Relaxed surfaces of Zn2RhFe3O8 (P4332)

Miller indices refer to the conventional cell with roughly a = 8.5 Å. A slab's termination, or an adsorbate's site, needn't be the most stable one. Unless it was free, the lattice is the bulk crystal's, which may come from another functional.

A (100) slab with OH added as an adsorbate (Fe12HO33Rh4Zn8, net moment 59 μB), relaxed in r2SCAN+U with the first 15 atoms held:
58
Lattice="8.4576 0 0 0 8.4576 0 0 0 22.7817" pbc="T T F"
Zn 2.187 2.083 6.679
O 3.092 7.28 6.83
O 5.368 1.251 6.904
O 7.329 3.017 6.92
O 3.387 3.36 6.887
O 0.867 0.933 6.972
O 1.262 5.348 6.955
Rh 1.085 7.333 7.014
Fe 7.259 1.074 7.083
Fe 5.428 3.214 7.118
O 5.177 5.151 7.149
Fe 3.202 5.402 7.098
O 7.521 7.577 7.058
Zn 4.262 8.433 7.836
Zn 0.005 4.231 7.899
O 3.051 1.159 9.038
Fe 7.35 7.365 8.969
O 0.985 7.502 8.97
O 7.473 0.973 9.058
O 5.192 3.233 9.097
O 3.268 5.172 9.071
Rh 5.297 5.277 9.137
O 7.354 5.349 9.136
O 5.346 7.33 9.139
Fe 1.014 1.06 9.176
O 1.158 3.063 9.151
Fe 3.174 3.171 9.204
Zn 2.111 6.352 10.099
Zn 6.357 2.099 10.19
Fe 7.439 5.338 11.111
O 7.328 7.349 11.094
O 5.201 0.906 11.219
Rh 3.167 1.034 11.162
O 1.104 1.132 11.164
O 3.057 3.088 11.166
O 1.012 5.18 11.19
O 5.4 5.37 11.218
Fe 5.325 7.355 11.159
O 3.281 7.461 11.207
Fe 1.053 3.137 11.328
O 7.475 3.23 11.341
Zn 4.14 4.243 12.341
Zn 8.401 0.06 12.453
O 7.575 5.318 13.083
O 3.344 0.884 13.176
Fe 5.292 1.113 13.176
Fe 1.162 5.379 13.168
Fe 3.084 7.42 13.177
O 5.298 3.026 13.258
Rh 7.288 3.31 13.331
O 0.832 3.438 13.265
O 1.16 7.3 13.347
O 7.199 1.286 13.441
O 3.076 5.466 13.394
O 5.18 7.433 13.364
Zn 6.036 5.918 14.066
O 6.587 4.283 15.09
H 5.808 3.763 15.329

A (100) slab with O added as an adsorbate (Fe12O33Rh4Zn8, net moment 60 μB), relaxed in r2SCAN+U with the first 15 atoms held:
57
Lattice="8.4576 0 0 0 8.4576 0 0 0 22.7817" pbc="T T F"
Zn 2.187 2.083 6.679
O 3.092 7.28 6.83
O 5.368 1.251 6.904
O 7.329 3.017 6.92
O 3.387 3.36 6.887
O 0.867 0.933 6.972
O 1.262 5.348 6.955
Rh 1.085 7.333 7.014
Fe 7.259 1.074 7.083
Fe 5.428 3.214 7.118
O 5.177 5.151 7.149
Fe 3.202 5.402 7.098
O 7.521 7.577 7.058
Zn 4.262 8.433 7.836
Zn 0.005 4.231 7.899
O 3.061 1.152 9.048
Fe 7.36 7.344 8.963
O 0.985 7.499 8.97
O 7.477 0.958 9.054
O 1.177 3.059 9.131
O 5.193 3.236 9.096
O 3.265 5.174 9.077
Rh 5.297 5.277 9.145
O 5.345 7.335 9.134
Fe 1.018 1.056 9.169
Fe 3.175 3.169 9.179
O 7.353 5.342 9.155
Zn 2.098 6.352 10.101
Zn 6.365 2.086 10.165
O 1.116 1.114 11.149
O 7.305 7.332 11.09
Fe 5.313 7.375 11.124
Rh 3.179 1.041 11.168
O 3.08 3.089 11.152
O 7.516 3.243 11.243
O 1.002 5.204 11.219
Fe 7.436 5.322 11.155
O 3.276 7.47 11.205
O 5.209 0.952 11.274
Fe 1.059 3.131 11.32
O 5.384 5.372 11.252
Zn 4.026 4.316 12.277
Zn 8.391 0.026 12.403
O 3.373 0.934 13.191
Rh 7.324 3.247 13.233
O 0.883 3.419 13.237
O 7.529 5.284 13.184
Fe 1.126 5.373 13.197
Fe 3.026 7.465 13.168
Fe 5.317 0.971 13.251
O 7.164 1.227 13.347
O 3.065 5.512 13.411
O 1.134 7.313 13.358
O 5.143 7.444 13.352
O 5.313 3.242 13.464
Zn 5.81 5.788 13.932
O 5.609 3.961 14.707

A (100) slab with O2H added as an adsorbate (Fe12HO34Rh4Zn8, net moment 59 μB), relaxed in r2SCAN+U with the first 15 atoms held:
59
Lattice="8.4576 0 0 0 8.4576 0 0 0 22.7817" pbc="T T F"
Zn 2.187 2.083 6.679
O 3.092 7.28 6.83
O 5.368 1.251 6.904
O 7.329 3.017 6.92
O 3.387 3.36 6.887
O 0.867 0.933 6.972
O 1.262 5.348 6.955
Rh 1.085 7.333 7.014
Fe 7.259 1.074 7.083
Fe 5.428 3.214 7.118
O 5.177 5.151 7.149
Fe 3.202 5.402 7.098
O 7.521 7.577 7.058
Zn 4.262 8.433 7.836
Zn 0.005 4.231 7.899
O 3.048 1.165 8.997
Fe 7.383 7.349 8.96
O 0.986 7.491 8.976
O 7.477 0.952 9.06
O 1.165 3.068 9.145
O 5.198 3.243 9.096
O 3.267 5.177 9.073
Rh 5.298 5.278 9.149
O 5.363 7.325 9.089
Fe 1.019 1.059 9.15
Fe 3.187 3.171 9.204
O 7.354 5.343 9.151
Zn 2.091 6.323 10.115
Zn 6.364 2.101 10.198
Fe 5.271 7.438 11.03
O 1.091 1.122 11.132
Rh 3.165 1.056 11.129
Fe 7.399 5.255 11.124
O 5.181 0.923 11.167
O 3.079 3.111 11.164
O 0.964 5.197 11.223
O 7.275 7.291 11.158
O 3.254 7.477 11.19
Fe 1.047 3.132 11.287
O 7.46 3.261 11.319
O 5.384 5.409 11.289
Zn 8.424 0.014 12.351
Zn 4.189 4.187 12.42
O 3.346 0.957 13.105
O 0.911 3.361 13.214
Fe 1.187 5.317 13.192
Fe 3.025 7.452 13.157
Fe 5.243 1.119 13.289
O 7.575 5.188 13.321
O 3.092 5.496 13.35
O 1.136 7.275 13.348
O 5.352 2.949 13.356
Rh 7.368 3.131 13.382
O 7.21 1.091 13.452
O 5.063 7.662 13.451
Zn 6.31 6.406 13.594
H 7.443 1.271 14.988
O 7.436 3.108 15.282
O 7.468 1.854 15.835

A (100) slab with O2H added as an adsorbate (Fe12HO34Rh4Zn8, net moment 57 μB), relaxed in r2SCAN+U with the first 15 atoms held:
59
Lattice="8.4576 0 0 0 8.4576 0 0 0 22.7817" pbc="T T F"
Zn 2.187 2.083 6.679
O 3.092 7.28 6.83
O 5.368 1.251 6.904
O 7.329 3.017 6.92
O 3.387 3.36 6.887
O 0.867 0.933 6.972
O 1.262 5.348 6.955
Rh 1.085 7.333 7.014
Fe 7.259 1.074 7.083
Fe 5.428 3.214 7.118
O 5.177 5.151 7.149
Fe 3.202 5.402 7.098
O 7.521 7.577 7.058
Zn 4.262 8.433 7.836
Zn 0.005 4.231 7.899
O 3.044 1.155 9.049
Fe 7.354 7.359 8.96
O 0.985 7.498 8.974
O 7.477 0.968 9.057
O 5.187 3.236 9.096
O 3.266 5.172 9.074
Rh 5.297 5.277 9.139
O 7.356 5.346 9.139
O 5.35 7.324 9.131
Fe 1.011 1.052 9.18
O 1.153 3.062 9.16
Fe 3.176 3.171 9.197
Zn 2.11 6.35 10.1
Zn 6.346 2.091 10.189
Fe 7.417 5.33 11.111
O 7.329 7.342 11.098
Fe 5.329 7.416 11.138
O 5.191 0.905 11.168
Rh 3.181 1.043 11.161
O 1.097 1.138 11.176
O 3.048 3.092 11.162
O 1.003 5.18 11.198
O 5.398 5.393 11.233
O 3.278 7.468 11.207
Fe 1.034 3.135 11.301
O 7.463 3.232 11.33
Zn 4.15 4.241 12.297
Zn 8.382 0.049 12.423
O 7.574 5.316 13.119
O 3.441 0.91 13.169
Fe 1.172 5.376 13.162
Fe 3.082 7.424 13.165
Fe 5.307 1.061 13.278
O 5.283 2.994 13.252
Rh 7.273 3.307 13.339
O 0.797 3.429 13.268
O 1.17 7.311 13.338
O 7.142 1.246 13.426
O 3.093 5.471 13.374
O 5.168 7.488 13.368
Zn 6.066 6.002 14.042
H 5.035 3.263 14.917
O 6.604 4.232 15.057
O 5.528 3.584 15.724

A (100) slab with O2H added as an adsorbate (Fe12HO34Rh4Zn8, net moment 59 μB), relaxed in r2SCAN+U with the first 15 atoms held:
59
Lattice="8.4576 0 0 0 8.4576 0 0 0 22.7817" pbc="T T F"
Zn 2.187 2.083 6.679
O 3.092 7.28 6.83
O 5.368 1.251 6.904
O 7.329 3.017 6.92
O 3.387 3.36 6.887
O 0.867 0.933 6.972
O 1.262 5.348 6.955
Rh 1.085 7.333 7.014
Fe 7.259 1.074 7.083
Fe 5.428 3.214 7.118
O 5.177 5.151 7.149
Fe 3.202 5.402 7.098
O 7.521 7.577 7.058
Zn 4.262 8.433 7.836
Zn 0.005 4.231 7.899
O 3.053 1.168 9.001
Fe 7.373 7.35 8.966
O 0.982 7.491 8.975
O 7.474 0.956 9.061
Fe 1.02 1.055 9.147
O 1.166 3.067 9.147
O 5.202 3.244 9.098
O 3.267 5.178 9.074
Rh 5.298 5.281 9.147
O 5.355 7.335 9.107
Fe 3.19 3.174 9.207
O 7.354 5.34 9.151
Zn 2.089 6.325 10.114
Zn 6.383 2.114 10.193
O 1.092 1.12 11.125
Rh 3.148 1.059 11.128
Fe 7.413 5.267 11.128
O 7.28 7.291 11.147
Fe 5.272 7.405 11.067
O 5.178 0.945 11.196
O 3.082 3.113 11.171
O 0.973 5.188 11.221
O 3.249 7.48 11.184
Fe 1.053 3.132 11.28
O 7.462 3.258 11.341
O 5.384 5.402 11.266
Zn 8.433 0.021 12.383
Zn 4.186 4.226 12.42
O 3.275 0.934 13.13
Fe 5.251 1.167 13.168
O 0.907 3.351 13.206
Fe 1.187 5.319 13.203
Fe 3.023 7.452 13.159
O 7.178 1.123 13.341
O 7.586 5.185 13.289
O 5.397 3.059 13.361
Rh 7.392 3.139 13.402
O 3.077 5.484 13.375
O 1.124 7.258 13.353
O 5.062 7.595 13.401
Zn 6.294 6.353 13.638
O 7.511 2.982 15.269
O 7.977 4.194 15.871
H 8.266 3.845 16.726

A (100) slab with O2H added as an adsorbate (Fe12HO34Rh4Zn8, net moment 57 μB), relaxed in r2SCAN+U with the first 15 atoms held:
59
Lattice="8.4576 0 0 0 8.4576 0 0 0 22.7817" pbc="T T F"
Zn 2.187 2.083 6.679
O 3.092 7.28 6.83
O 5.368 1.251 6.904
O 7.329 3.017 6.92
O 3.387 3.36 6.887
O 0.867 0.933 6.972
O 1.262 5.348 6.955
Rh 1.085 7.333 7.014
Fe 7.259 1.074 7.083
Fe 5.428 3.214 7.118
O 5.177 5.151 7.149
Fe 3.202 5.402 7.098
O 7.521 7.577 7.058
Zn 4.262 8.433 7.836
Zn 0.005 4.231 7.899
O 3.056 1.154 9.047
Fe 7.362 7.345 8.963
O 0.988 7.498 8.973
O 7.475 0.957 9.058
O 1.171 3.058 9.126
O 5.186 3.238 9.093
O 3.266 5.179 9.075
Rh 5.297 5.28 9.145
O 7.355 5.345 9.145
O 5.352 7.339 9.142
Fe 1.016 1.057 9.163
Fe 3.17 3.179 9.188
Zn 2.107 6.351 10.108
Zn 6.377 2.115 10.163
Fe 7.433 5.283 11.134
O 7.325 7.321 11.1
Fe 5.333 7.374 11.143
Rh 3.193 1.045 11.158
O 1.13 1.11 11.153
O 3.065 3.09 11.151
O 7.51 3.244 11.241
O 1.012 5.197 11.222
O 5.396 5.374 11.248
O 3.29 7.472 11.201
O 5.221 0.949 11.267
Fe 1.041 3.133 11.318
Zn 4.144 4.217 12.33
Zn 8.415 8.451 12.378
O 3.448 0.929 13.161
Fe 5.316 1.131 13.171
O 0.869 3.408 13.246
Fe 1.173 5.34 13.196
O 7.55 5.251 13.167
Fe 3.081 7.435 13.16
O 7.12 1.197 13.346
O 5.255 2.958 13.336
Rh 7.299 3.22 13.31
O 1.179 7.297 13.347
O 5.193 7.568 13.287
O 3.125 5.489 13.395
Zn 6.069 6.079 13.975
H 5.229 3.938 14.957
O 7.083 3.61 15.224
O 5.921 4.537 15.318

A (100) slab with O2H added as an adsorbate (Fe12HO34Rh4Zn8, net moment 61 μB), relaxed in r2SCAN+U with the first 15 atoms held:
59
Lattice="8.4576 0 0 0 8.4576 0 0 0 22.7817" pbc="T T F"
Zn 2.187 2.083 6.679
O 3.092 7.28 6.83
O 5.368 1.251 6.904
O 7.329 3.017 6.92
O 3.387 3.36 6.887
O 0.867 0.933 6.972
O 1.262 5.348 6.955
Rh 1.085 7.333 7.014
Fe 7.259 1.074 7.083
Fe 5.428 3.214 7.118
O 5.177 5.151 7.149
Fe 3.202 5.402 7.098
O 7.521 7.577 7.058
Zn 4.262 8.433 7.836
Zn 0.005 4.231 7.899
O 3.058 1.156 9.05
Fe 7.363 7.351 8.966
O 0.987 7.498 8.972
O 7.479 0.962 9.057
O 1.167 3.061 9.143
O 5.191 3.236 9.098
O 3.266 5.173 9.077
Rh 5.298 5.278 9.139
O 7.355 5.345 9.148
O 5.35 7.334 9.13
Fe 1.018 1.055 9.169
Fe 3.174 3.17 9.196
Zn 2.103 6.352 10.103
Zn 6.385 2.112 10.176
Fe 7.428 5.305 11.137
O 7.312 7.33 11.101
Fe 5.321 7.364 11.121
O 5.211 0.943 11.243
Rh 3.176 1.042 11.17
O 1.114 1.118 11.155
O 3.062 3.093 11.166
O 1.004 5.195 11.212
O 5.389 5.371 11.231
O 3.282 7.467 11.209
Fe 1.029 3.13 11.313
O 7.487 3.249 11.305
Zn 4.083 4.319 12.272
Zn 8.396 0.049 12.424
O 3.356 0.906 13.193
Fe 5.316 1.004 13.193
O 7.55 5.296 13.16
Fe 1.154 5.374 13.182
Fe 3.047 7.443 13.175
O 0.859 3.422 13.257
O 5.174 7.467 13.349
O 7.176 1.251 13.391
O 5.223 3.117 13.45
Rh 7.331 3.296 13.383
O 3.077 5.49 13.415
O 1.142 7.305 13.35
Zn 6.065 6.024 14.106
H 4.987 3.38 14.356
O 7.163 3.672 15.255
O 6.224 4.643 15.495

A (100) slab with OH added as an adsorbate (Fe12HO33Rh4Zn8, net moment 57 μB), relaxed in r2SCAN+U with the first 15 atoms held:
58
Lattice="8.4576 0 0 0 8.4576 0 0 0 22.7817" pbc="T T F"
Zn 2.187 2.083 6.679
O 3.092 7.28 6.83
O 5.368 1.251 6.904
O 7.329 3.017 6.92
O 3.387 3.36 6.887
O 0.867 0.933 6.972
O 1.262 5.348 6.955
Rh 1.085 7.333 7.014
Fe 7.259 1.074 7.083
Fe 5.428 3.214 7.118
O 5.177 5.151 7.149
Fe 3.202 5.402 7.098
O 7.521 7.577 7.058
Zn 4.262 8.433 7.836
Zn 0.005 4.231 7.899
O 3.058 1.166 9.007
Fe 7.363 7.35 8.962
O 0.977 7.494 8.972
O 7.465 0.959 9.067
Fe 1.019 1.061 9.145
O 1.169 3.066 9.136
O 5.203 3.237 9.1
O 3.268 5.177 9.073
O 7.355 5.337 9.147
O 5.351 7.34 9.118
Fe 3.185 3.173 9.194
Rh 5.299 5.278 9.151
Zn 2.085 6.327 10.104
Zn 6.342 2.078 10.211
O 1.108 1.116 11.119
Rh 3.171 1.058 11.143
Fe 7.421 5.283 11.119
O 7.291 7.284 11.121
Fe 5.263 7.412 11.086
O 3.091 3.109 11.155
O 0.976 5.186 11.219
O 3.238 7.479 11.179
O 5.195 0.956 11.317
Fe 1.082 3.125 11.306
O 7.476 3.271 11.288
O 5.398 5.391 11.27
Zn 8.436 8.454 12.324
Zn 4.194 4.19 12.406
O 3.34 0.939 13.122
O 7.143 1.143 13.205
Rh 7.357 3.098 13.241
O 0.928 3.351 13.218
Fe 1.197 5.301 13.192
Fe 3.022 7.444 13.153
O 5.099 7.594 13.224
Fe 5.249 1.087 13.303
O 5.369 2.942 13.294
O 7.602 5.173 13.335
O 1.129 7.264 13.333
O 3.1 5.483 13.361
Zn 6.362 6.412 13.609
O 5.153 1.014 15.091
H 4.683 1.816 15.351

A (100) slab with O added as an adsorbate (Fe12O33Rh4Zn8, net moment 58 μB), relaxed in r2SCAN+U with the first 15 atoms held:
57
Lattice="8.4576 0 0 0 8.4576 0 0 0 22.7817" pbc="T T F"
Zn 2.187 2.083 6.679
O 3.092 7.28 6.83
O 5.368 1.251 6.904
O 7.329 3.017 6.92
O 3.387 3.36 6.887
O 0.867 0.933 6.972
O 1.262 5.348 6.955
Rh 1.085 7.333 7.014
Fe 7.259 1.074 7.083
Fe 5.428 3.214 7.118
O 5.177 5.151 7.149
Fe 3.202 5.402 7.098
O 7.521 7.577 7.058
Zn 4.262 8.433 7.836
Zn 0.005 4.231 7.899
O 3.065 1.166 9.036
Fe 7.337 7.341 8.969
O 0.965 7.498 8.966
O 7.471 0.967 9.065
Fe 1.017 1.063 9.131
O 1.177 3.076 9.147
O 5.212 3.217 9.098
O 3.258 5.163 9.069
Rh 5.295 5.259 9.142
O 5.338 7.32 9.123
Fe 3.211 3.168 9.224
O 7.346 5.333 9.173
Zn 2.06 6.309 10.084
Zn 6.338 2.06 10.229
O 1.144 1.149 11.095
O 7.297 7.316 11.108
Fe 5.248 7.362 11.128
O 3.201 7.471 11.144
Rh 3.188 1.045 11.165
O 3.107 3.103 11.193
O 0.942 5.202 11.223
O 5.37 5.334 11.213
Fe 7.362 5.333 11.196
O 5.19 0.923 11.294
Fe 1.09 3.168 11.269
O 7.465 3.296 11.303
Zn 0.079 8.444 12.251
Zn 4.232 4.19 12.495
O 7.306 1.257 13.038
Fe 3.048 7.361 13.114
O 5.026 7.356 13.101
O 3.318 0.871 13.158
O 0.846 3.381 13.197
Fe 1.108 5.321 13.197
Rh 7.325 3.155 13.251
O 7.503 5.307 13.346
O 1.125 7.263 13.334
Fe 5.282 0.956 13.399
O 3.001 5.415 13.361
O 5.381 2.941 13.451
Zn 6.699 6.891 14.016
O 6.439 0.151 14.779

A (100) slab with O added as an adsorbate (Fe12O33Rh4Zn8, net moment 58 μB), relaxed in r2SCAN+U with the first 15 atoms held:
57
Lattice="8.4576 0 0 0 8.4576 0 0 0 22.7817" pbc="T T F"
Zn 2.187 2.083 6.679
O 3.092 7.28 6.83
O 5.368 1.251 6.904
O 7.329 3.017 6.92
O 3.387 3.36 6.887
O 0.867 0.933 6.972
O 1.262 5.348 6.955
Rh 1.085 7.333 7.014
Fe 7.259 1.074 7.083
Fe 5.428 3.214 7.118
O 5.177 5.151 7.149
Fe 3.202 5.402 7.098
O 7.521 7.577 7.058
Zn 4.262 8.433 7.836
Zn 0.005 4.231 7.899
Fe 7.344 7.337 8.963
O 0.966 7.499 8.965
O 7.47 0.966 9.069
Fe 1.016 1.062 9.136
O 3.074 1.17 9.065
O 5.213 3.21 9.105
O 3.257 5.156 9.073
Rh 5.296 5.252 9.141
O 5.342 7.315 9.109
O 1.18 3.078 9.155
Fe 3.216 3.168 9.235
O 7.347 5.331 9.171
Zn 2.046 6.299 10.073
Zn 6.323 2.034 10.251
O 1.145 1.148 11.1
O 7.295 7.314 11.103
Fe 5.255 7.372 11.099
O 3.202 7.463 11.11
Rh 3.192 1.019 11.191
O 3.103 3.084 11.214
O 0.929 5.203 11.225
O 5.367 5.321 11.205
Fe 7.342 5.333 11.194
O 5.197 0.904 11.347
Fe 1.079 3.163 11.262
O 7.46 3.297 11.289
Zn 0.048 8.457 12.255
Zn 4.252 4.186 12.477
O 4.94 7.249 13.049
O 7.324 1.261 13.099
Fe 3.087 7.32 13.1
O 3.301 0.75 13.153
Rh 7.306 3.15 13.237
O 0.822 3.403 13.195
Fe 1.071 5.337 13.185
O 2.993 5.437 13.333
O 1.222 7.293 13.278
O 7.474 5.343 13.367
Fe 5.378 0.88 13.534
O 5.387 2.959 13.482
Zn 6.539 6.781 14.179
O 6.058 8.374 14.965

A (100) slab with O2H added as an adsorbate (Fe12HO34Rh4Zn8, net moment 57 μB), relaxed in r2SCAN+U with the first 15 atoms held:
59
Lattice="8.4576 0 0 0 8.4576 0 0 0 22.7817" pbc="T T F"
Zn 2.187 2.083 6.679
O 3.092 7.28 6.83
O 5.368 1.251 6.904
O 7.329 3.017 6.92
O 3.387 3.36 6.887
O 0.867 0.933 6.972
O 1.262 5.348 6.955
Rh 1.085 7.333 7.014
Fe 7.259 1.074 7.083
Fe 5.428 3.214 7.118
O 5.177 5.151 7.149
Fe 3.202 5.402 7.098
O 7.521 7.577 7.058
Zn 4.262 8.433 7.836
Zn 0.005 4.231 7.899
O 3.058 1.162 9.018
Fe 7.364 7.35 8.961
O 0.977 7.495 8.972
O 7.466 0.96 9.066
Fe 1.015 1.061 9.15
O 1.17 3.065 9.136
O 5.201 3.239 9.099
O 3.268 5.178 9.074
Rh 5.3 5.279 9.15
O 7.355 5.338 9.146
O 5.353 7.338 9.115
Fe 3.184 3.174 9.194
Zn 2.082 6.325 10.103
Zn 6.338 2.08 10.208
O 1.1 1.116 11.127
Rh 3.164 1.057 11.142
Fe 7.421 5.282 11.119
O 7.293 7.287 11.122
Fe 5.27 7.421 11.082
O 3.087 3.107 11.154
O 0.976 5.185 11.223
O 3.238 7.48 11.173
O 5.188 0.948 11.289
Fe 1.08 3.126 11.31
O 7.481 3.267 11.286
O 5.4 5.397 11.271
Zn 8.428 8.452 12.34
Zn 4.192 4.194 12.399
O 3.339 0.942 13.132
Fe 3.031 7.427 13.137
O 5.384 2.947 13.245
Rh 7.364 3.094 13.241
O 0.943 3.348 13.229
Fe 1.192 5.3 13.197
O 5.093 7.598 13.239
Fe 5.244 1.111 13.304
O 7.142 1.131 13.253
O 7.597 5.167 13.322
O 1.139 7.266 13.336
O 3.099 5.482 13.351
Zn 6.33 6.379 13.603
H 3.324 1.773 15.024
O 5.057 1.068 15.117
O 4.11 2.002 15.56

A (100) slab with O2H added as an adsorbate (Fe12HO34Rh4Zn8, net moment 61 μB), relaxed in r2SCAN+U with the first 15 atoms held:
59
Lattice="8.4576 0 0 0 8.4576 0 0 0 22.7817" pbc="T T F"
Zn 2.187 2.083 6.679
O 3.092 7.28 6.83
O 5.368 1.251 6.904
O 7.329 3.017 6.92
O 3.387 3.36 6.887
O 0.867 0.933 6.972
O 1.262 5.348 6.955
Rh 1.085 7.333 7.014
Fe 7.259 1.074 7.083
Fe 5.428 3.214 7.118
O 5.177 5.151 7.149
Fe 3.202 5.402 7.098
O 7.521 7.577 7.058
Zn 4.262 8.433 7.836
Zn 0.005 4.231 7.899
O 3.065 1.161 9.021
Fe 7.352 7.362 8.959
O 0.975 7.487 8.973
O 7.467 0.961 9.067
Fe 1.022 1.056 9.134
O 1.171 3.064 9.128
O 5.202 3.243 9.1
O 3.265 5.177 9.077
Rh 5.295 5.286 9.148
O 7.35 5.344 9.127
O 5.345 7.341 9.132
Fe 3.188 3.168 9.193
Zn 2.08 6.319 10.115
Zn 6.335 2.08 10.222
O 1.109 1.107 11.101
Fe 7.407 5.276 11.079
O 7.294 7.267 11.12
Fe 5.27 7.465 11.116
Rh 3.164 1.048 11.157
O 3.068 3.103 11.152
O 0.958 5.184 11.239
O 3.234 7.468 11.199
O 5.177 0.949 11.281
Fe 1.062 3.115 11.292
O 7.486 3.286 11.281
O 5.393 5.425 11.264
Zn 4.148 4.253 12.344
Zn 0.034 8.384 12.272
O 7.206 1.145 13.039
O 3.253 0.903 13.167
O 0.888 3.296 13.222
Fe 1.148 5.258 13.218
Fe 2.997 7.415 13.164
Rh 7.317 3.019 13.262
O 5.335 3.086 13.255
O 7.529 5.06 13.419
O 3.042 5.453 13.379
O 1.086 7.206 13.359
O 5.053 7.545 13.363
Fe 5.183 1.161 13.477
Zn 6.215 6.239 13.622
O 5.883 1.438 15.322
O 6.896 2.491 15.281
H 6.373 3.231 15.629

A (100) slab with O2H added as an adsorbate (Fe12HO34Rh4Zn8, net moment 59 μB), relaxed in r2SCAN+U with the first 15 atoms held:
59
Lattice="8.4576 0 0 0 8.4576 0 0 0 22.7817" pbc="T T F"
Zn 2.187 2.083 6.679
O 3.092 7.28 6.83
O 5.368 1.251 6.904
O 7.329 3.017 6.92
O 3.387 3.36 6.887
O 0.867 0.933 6.972
O 1.262 5.348 6.955
Rh 1.085 7.333 7.014
Fe 7.259 1.074 7.083
Fe 5.428 3.214 7.118
O 5.177 5.151 7.149
Fe 3.202 5.402 7.098
O 7.521 7.577 7.058
Zn 4.262 8.433 7.836
Zn 0.005 4.231 7.899
O 3.062 1.163 9.014
Fe 7.356 7.355 8.96
O 0.977 7.487 8.974
O 7.467 0.958 9.066
Fe 1.02 1.055 9.128
O 1.171 3.067 9.13
O 5.205 3.241 9.101
O 3.266 5.177 9.077
Rh 5.297 5.285 9.149
O 7.352 5.343 9.133
O 5.346 7.342 9.13
Fe 3.194 3.168 9.194
Zn 2.085 6.323 10.114
Zn 6.345 2.074 10.23
O 1.114 1.114 11.094
Fe 7.4 5.276 11.098
O 7.289 7.269 11.117
Fe 5.274 7.464 11.106
Rh 3.163 1.05 11.15
O 3.067 3.106 11.156
O 0.961 5.19 11.233
O 3.241 7.471 11.198
O 5.162 0.955 11.281
Fe 1.058 3.122 11.272
O 7.487 3.292 11.269
O 5.384 5.429 11.263
Zn 4.151 4.259 12.345
Zn 0.034 8.403 12.271
O 7.197 1.133 13.004
O 3.273 0.918 13.144
O 0.85 3.307 13.213
Fe 1.144 5.283 13.206
Fe 3.012 7.424 13.165
Rh 7.324 3.024 13.253
O 5.369 3.096 13.252
O 1.106 7.228 13.345
O 7.56 5.113 13.402
O 3.037 5.453 13.377
O 5.053 7.56 13.381
Fe 5.222 1.166 13.45
Zn 6.277 6.314 13.635
O 5.871 1.425 15.299
O 6.89 2.471 15.276
H 6.365 3.211 15.617
